Relaxed structures: Mg(0001) on Mo2C(110) (ζ-Fe2N structure)

The metal film is strained to fit the substrate, and the learned potential PET-MAD placed it. DFT then relaxed the substrate's upper half and the film's two nearest planes, with the rest of the film rigid.

The strained film alone (40 Mg atoms), relaxed in r2SCAN+rVV10:
40
Lattice="0 5.1975 0 -15.3289 0 0 0 0 31.0963" pbc="T T F"
Mg -14.825 2.058 17.699
Mg -11.757 2.058 17.688
Mg -8.692 2.056 17.69
Mg -5.635 2.062 17.693
Mg -2.566 2.057 17.685
Mg -13.289 4.654 17.692
Mg -10.222 4.652 17.699
Mg -7.16 4.652 17.71
Mg -4.096 4.659 17.69
Mg -1.03 4.659 17.681
Mg -14.828 0.263 20.354
Mg -11.759 0.264 20.362
Mg -8.692 0.265 20.367
Mg -5.628 0.258 20.356
Mg -2.561 0.256 20.359
Mg -13.293 2.862 20.361
Mg -10.227 2.862 20.357
Mg -7.161 2.857 20.36
Mg -4.088 2.856 20.359
Mg -1.035 2.862 20.356
Mg -14.826 2.048 22.998
Mg -11.76 2.048 22.998
Mg -8.694 2.048 22.998
Mg -5.629 2.048 22.998
Mg -2.563 2.048 22.998
Mg -13.293 4.647 22.998
Mg -10.227 4.647 22.998
Mg -7.162 4.647 22.998
Mg -4.096 4.647 22.998
Mg -1.03 4.647 22.998
Mg -14.826 0.315 25.561
Mg -11.76 0.315 25.561
Mg -8.694 0.315 25.561
Mg -5.629 0.315 25.561
Mg -2.563 0.315 25.561
Mg -13.293 2.914 25.561
Mg -10.227 2.914 25.561
Mg -7.162 2.914 25.561
Mg -4.096 2.914 25.561
Mg -1.03 2.914 25.561

The substrate's slab alone (24 C and 48 Mo atoms), relaxed in r2SCAN+rVV10:
72
Lattice="0 5.1975 0 -15.3289 0 0 0 0 31.0963" pbc="T T F"
Mo -14.864 0.388 5.5
Mo -7.199 0.388 5.5
Mo -11.03 2.209 5.5
Mo -3.366 2.209 5.5
C -14.193 3.788 5.952
C -6.528 3.788 5.952
C -10.361 4.009 5.951
C -2.696 4.009 5.951
Mo -8.489 3.112 6.356
Mo -0.825 3.112 6.356
Mo -12.32 4.683 6.356
Mo -4.656 4.683 6.356
Mo -9.634 0.374 7.127
Mo -1.97 0.374 7.127
Mo -13.467 2.224 7.127
Mo -5.802 2.224 7.127
C -11.549 1.293 7.166
C -7.717 1.306 7.166
C -3.885 1.293 7.166
C -0.053 1.306 7.166
Mo -10.766 3.03 8.102
Mo -3.101 3.03 8.102
Mo -14.597 4.766 8.102
Mo -6.932 4.766 8.102
Mo -12.068 0.393 8.992
Mo -4.404 0.393 8.992
Mo -8.235 2.206 8.992
Mo -0.571 2.206 8.992
Mo -13.221 3.013 9.909
Mo -5.556 3.013 9.909
Mo -9.388 4.783 9.909
Mo -1.724 4.783 9.909
C -15.149 3.898 9.95
C -11.317 3.898 9.95
C -7.485 3.898 9.95
C -3.652 3.898 9.95
Mo -14.403 0.419 10.868
Mo -6.739 0.419 10.868
C -12.47 1.294 10.86
C -8.638 1.305 10.86
C -4.806 1.294 10.86
C -0.974 1.305 10.86
Mo -10.571 2.179 10.868
Mo -2.907 2.179 10.868
Mo -7.896 2.994 11.816
Mo -0.232 2.994 11.816
Mo -11.728 4.801 11.816
Mo -4.064 4.801 11.816
Mo -9.196 0.437 12.703
Mo -1.532 0.437 12.703
Mo -13.029 2.162 12.703
Mo -5.364 2.162 12.703
C -12.249 3.902 13.638
C -8.416 3.894 13.638
C -4.584 3.902 13.638
C -0.752 3.894 13.638
Mo -10.33 2.976 13.684
Mo -2.666 2.976 13.684
Mo -14.162 4.82 13.684
Mo -6.497 4.82 13.684
Mo -11.477 0.517 14.45
Mo -3.813 0.517 14.45
Mo -15.31 2.082 14.45
Mo -7.646 2.082 14.45
C -13.44 1.185 14.856
C -5.775 1.185 14.856
C -9.607 1.414 14.857
C -1.943 1.414 14.857
Mo -12.771 2.986 15.304
Mo -5.106 2.986 15.304
Mo -8.941 4.809 15.304
Mo -1.276 4.809 15.304

The strained film alone (40 Mg atoms), relaxed in r2SCAN+rVV10:
40
Lattice="0 5.1975 0 -15.3289 0 0 0 0 31.0963" pbc="T T F"
Mg -12.899 0.167 17.384
Mg -9.833 0.167 17.384
Mg -6.768 0.167 17.384
Mg -3.702 0.167 17.384
Mg -0.636 0.167 17.384
Mg -14.432 2.766 17.384
Mg -11.366 2.766 17.384
Mg -8.3 2.766 17.384
Mg -5.235 2.766 17.384
Mg -2.169 2.766 17.384
Mg -14.43 0.99 20.059
Mg -11.364 0.99 20.059
Mg -8.298 0.99 20.059
Mg -5.233 0.99 20.059
Mg -2.167 0.99 20.059
Mg -12.897 3.589 20.059
Mg -9.831 3.589 20.059
Mg -6.765 3.589 20.059
Mg -3.7 3.589 20.059
Mg -0.634 3.589 20.059
Mg -12.899 0.155 22.72
Mg -9.833 0.155 22.72
Mg -6.767 0.155 22.72
Mg -3.701 0.155 22.72
Mg -0.636 0.155 22.72
Mg -14.431 2.754 22.72
Mg -11.366 2.754 22.72
Mg -8.3 2.754 22.72
Mg -5.234 2.754 22.72
Mg -2.168 2.754 22.72
Mg -14.431 1.021 25.283
Mg -11.366 1.021 25.283
Mg -8.3 1.021 25.283
Mg -5.234 1.021 25.283
Mg -2.168 1.021 25.283
Mg -12.899 3.62 25.283
Mg -9.833 3.62 25.283
Mg -6.767 3.62 25.283
Mg -3.701 3.62 25.283
Mg -0.636 3.62 25.283
